Relaxed crystal structures

Hf3Cd2N2 (R-3m), relaxed in r2SCAN:
{"group": "R-3m", "cell": {"a": 3.186, "c": 37.792}, "sites": [["Hf", "3a", 0, 0, 0], ["Hf", "6c", 0, 0, 0.4024], ["N", "6c", 0, 0, 0.2992], ["Cd", "6c", 0, 0, 0.1344]]}

In2Hf4N3 (R-3m), relaxed in r2SCAN:
{"group": "R-3m", "cell": {"a": 3.163, "c": 48.167}, "sites": [["N", "3a", 0, 0, 0], ["Hf", "6c", 0, 0, 0.3603], ["N", "6c", 0, 0, 0.2776], ["Hf", "6c", 0, 0, 0.42], ["In", "6c", 0, 0, 0.1381]]}

Hf3Cd2N2 (P63/mmc), relaxed in r2SCAN:
{"group": "P6_3/mmc", "cell": {"a": 3.189, "c": 25.185}, "sites": [["Hf", "2c", "1/3", "2/3", 0.25], ["Hf", "4e", 0, 0, 0.1463], ["N", "4f", "1/3", "2/3", 0.6951], ["Cd", "4f", "1/3", "2/3", 0.0485]]}

Cd2Hf5N4 (P63/mmc), relaxed in r2SCAN:
{"group": "P6_3/mmc", "cell": {"a": 3.179, "c": 35.89}, "sites": [["Hf", "2c", "1/3", "2/3", 0.25], ["Hf", "4f", "1/3", "2/3", 0.6753], ["Hf", "4e", 0, 0, 0.103], ["N", "4e", 0, 0, 0.2109], ["N", "4f", "1/3", "2/3", 0.14], ["Cd", "4f", "1/3", "2/3", 0.534]]}

Tl2Hf7N6 (R-3m), relaxed in r2SCAN:
{"group": "R-3m", "cell": {"a": 3.188, "c": 72.382}, "sites": [["Hf", "3a", 0, 0, 0], ["Hf", "6c", 0, 0, 0.37], ["Hf", "6c", 0, 0, 0.0738], ["Hf", "6c", 0, 0, 0.2235], ["N", "6c", 0, 0, 0.316], ["N", "6c", 0, 0, 0.2772], ["N", "6c", 0, 0, 0.4244], ["Tl", "6c", 0, 0, 0.1457]]}

Tl2Hf7N6 (P-3m1), relaxed in r2SCAN:
{"group": "P-3m1", "cell": {"a": 3.187, "c": 24.077}, "sites": [["Hf", "1a", 0, 0, 0], ["Hf", "2d", "1/3", "2/3", 0.1104], ["Hf", "2c", 0, 0, 0.2217], ["Hf", "2d", "1/3", "2/3", 0.6691], ["N", "2d", "1/3", "2/3", 0.948], ["N", "2d", "1/3", "2/3", 0.8311], ["N", "2d", "1/3", "2/3", 0.2738], ["Tl", "2d", "1/3", "2/3", 0.4376]]}

Hg4Hf5N4 (P63/mmc), relaxed in r2SCAN:
{"group": "P6_3/mmc", "cell": {"a": 3.205, "c": 45.342}, "sites": [["Hf", "2b", 0, 0, 0.25], ["Hf", "4f", "1/3", "2/3", 0.6913], ["Hf", "4f", "1/3", "2/3", 0.1344], ["N", "4f", "1/3", "2/3", 0.2192], ["N", "4e", 0, 0, 0.1634], ["Hg", "4f", "1/3", "2/3", 0.5819], ["Hg", "4f", "1/3", "2/3", 0.0274]]}

Hf5Hg3N3 (P3m1), relaxed in r2SCAN:
{"group": "P3m1", "cell": {"a": 3.258, "c": 19.234}, "sites": [["Hg", "1a", 0, 0, 0], ["Hf", "1b", "1/3", "2/3", 0.1216], ["N", "1c", "2/3", "1/3", 0.1845], ["Hf", "1a", 0, 0, 0.2516], ["N", "1b", "1/3", "2/3", 0.3192], ["Hf", "1c", "2/3", "1/3", 0.3825], ["Hg", "1a", 0, 0, 0.5056], ["Hf", "1b", "1/3", "2/3", 0.6287], ["N", "1c", "2/3", "1/3", 0.6915], ["Hf", "1a", 0, 0, 0.7543], ["Hg", "1b", "1/3", "2/3", 0.8757]]}

Hg3Hf6N4 (R-3m), relaxed in r2SCAN:
{"group": "R-3m", "cell": {"a": 3.226, "c": 66.418}, "sites": [["Hg", "3a", 0, 0, 0], ["Hf", "6c", 0, 0, 0.3692], ["N", "6c", 0, 0, 0.2783], ["Hf", "6c", 0, 0, 0.0745], ["N", "6c", 0, 0, 0.4272], ["Hf", "6c", 0, 0, 0.2204], ["Hg", "6c", 0, 0, 0.1484]]}

Hf5Hg3N3 (R3m), relaxed in r2SCAN:
{"group": "R3m", "cell": {"a": 3.228, "c": 58.673}, "sites": [["Hg", "3a", 0, 0, 0.6667], ["Hf", "3a", 0, 0, 0.3734], ["N", "3a", 0, 0, 0.7291], ["Hf", "3a", 0, 0, 0.0841], ["N", "3a", 0, 0, 0.439], ["Hf", "3a", 0, 0, 0.795], ["Hg", "3a", 0, 0, 0.5023], ["Hf", "3a", 0, 0, 0.21], ["N", "3a", 0, 0, 0.8976], ["Hf", "3a", 0, 0, 0.5852], ["Hg", "3a", 0, 0, 0.2921]]}

Hf5Hg3N3 (P3m1), relaxed in r2SCAN:
{"group": "P3m1", "cell": {"a": 3.22, "c": 19.769}, "sites": [["Hg", "1a", 0, 0, 0], ["Hf", "1b", "1/3", "2/3", 0.1202], ["N", "1c", "2/3", "1/3", 0.1836], ["Hf", "1a", 0, 0, 0.2462], ["N", "1b", "1/3", "2/3", 0.3147], ["Hf", "1c", "2/3", "1/3", 0.3824], ["N", "1a", 0, 0, 0.4448], ["Hf", "1b", "1/3", "2/3", 0.5093], ["Hg", "1c", "2/3", "1/3", 0.6316], ["Hf", "1a", 0, 0, 0.7544], ["Hg", "1b", "1/3", "2/3", 0.8756]]}

Hf5Hg3N3 (P63mc), relaxed in r2SCAN:
{"group": "P6_3mc", "cell": {"a": 3.234, "c": 38.976}, "sites": [["Hg", "2b", "1/3", "2/3", 0], ["Hf", "2b", "1/3", "2/3", 0.5604], ["N", "2a", 0, 0, 0.093], ["Hf", "2b", "1/3", "2/3", 0.1259], ["N", "2b", "1/3", "2/3", 0.6583], ["Hf", "2a", 0, 0, 0.1922], ["Hg", "2b", "1/3", "2/3", 0.7534], ["Hf", "2b", "1/3", "2/3", 0.3151], ["N", "2a", 0, 0, 0.3466], ["Hf", "2b", "1/3", "2/3", 0.8779], ["Hg", "2b", "1/3", "2/3", 0.4383]]}
